Relaxed structures: AlAs0.1875Sb0.8125/InAs0.75P0.25 on InAs(001)

Each layer is strained to the substrate's lattice, and an alloy is one quasirandom cell.

A superlattice of the two layers (Al24As23In24P6Sb19), relaxed in r2SCAN:
96
Lattice="8.6069 0 0 0 8.6069 0 0 0 36.08" pbc="T T T"
Al 0.089 0 0.821
Al 0 4.306 0.771
Al 4.301 4.335 0.778
Al 4.213 8.582 0.827
As 2.139 0.018 2.251
Sb 6.467 0.014 2.276
Sb 2.14 4.292 2.301
Sb 6.466 4.286 2.336
Al 2.142 6.574 3.676
Al 2.066 2.041 3.755
Al 6.461 6.485 3.818
Al 6.565 2.113 3.891
As 0.054 2.099 5.273
Sb 4.272 2.108 5.278
Sb 0.045 6.487 5.296
Sb 4.256 6.501 5.287
Al 0.031 4.185 6.677
Al 0.102 0.097 6.791
Al 4.283 4.299 6.767
Al 4.191 0.009 6.887
As 2.125 0.021 8.276
Sb 6.472 0.018 8.273
Sb 2.131 4.288 8.291
Sb 6.481 4.285 8.278
Al 2.148 2.042 9.731
Al 2.134 6.57 9.709
Al 6.471 6.478 9.826
Al 6.454 2.13 9.852
Sb 0.042 2.108 11.34
Sb 4.257 2.108 11.338
Sb 0.042 6.505 11.338
Sb 4.26 6.501 11.339
Al 0.034 4.307 12.814
Al 4.268 4.288 12.84
Al 0.107 0.003 12.959
Al 4.189 0.02 12.978
As 2.131 0.03 14.428
Sb 6.467 0.023 14.401
Sb 2.134 4.288 14.412
Sb 6.472 4.275 14.35
Al 2.15 6.56 15.818
Al 2.044 2.064 15.92
Al 6.449 6.444 15.88
Al 6.577 2.155 15.982
As 0.02 2.144 17.388
Sb 4.296 2.145 17.362
Sb 0.013 6.46 17.37
Sb 4.284 6.461 17.382
In 0 0.07 19.044
In 4.306 0.012 19.121
In 8.594 4.232 19.051
In 4.32 4.289 19.123
P 6.47 4.292 20.542
As 2.137 0.008 20.609
As 6.474 0.008 20.593
As 2.139 4.291 20.607
In 6.456 2.205 22.049
In 6.44 6.4 22.049
In 2.152 2.151 22.136
In 2.178 6.451 22.131
As 4.333 2.159 23.603
As 8.578 2.16 23.608
P 4.336 6.444 23.555
As 8.583 6.444 23.592
In 8.56 4.307 25.123
In 4.352 4.355 25.069
In 4.359 8.552 25.056
In 8.553 8.6 25.108
As 2.165 4.312 26.56
P 6.443 4.313 26.568
As 2.164 8.597 26.561
P 6.443 8.596 26.566
In 6.447 2.151 27.988
In 6.454 6.455 28.001
In 2.159 2.16 28.079
In 2.152 6.446 28.093
As 4.334 2.165 29.564
As 8.576 2.164 29.567
As 4.334 6.442 29.565
As 8.575 6.442 29.565
In 4.318 0 31.055
In 4.372 4.305 31.108
In 8.536 4.313 31.124
In 8.592 8.598 31.072
As 2.161 4.318 32.556
P 6.443 4.317 32.642
As 2.162 8.593 32.566
As 6.444 8.595 32.597
In 2.157 2.159 34.052
In 6.447 2.17 34.073
In 2.205 6.447 34.107
In 6.402 6.44 34.125
As 0.013 2.144 35.592
As 4.288 2.146 35.61
As 0.013 6.466 35.597
P 4.289 6.464 35.647
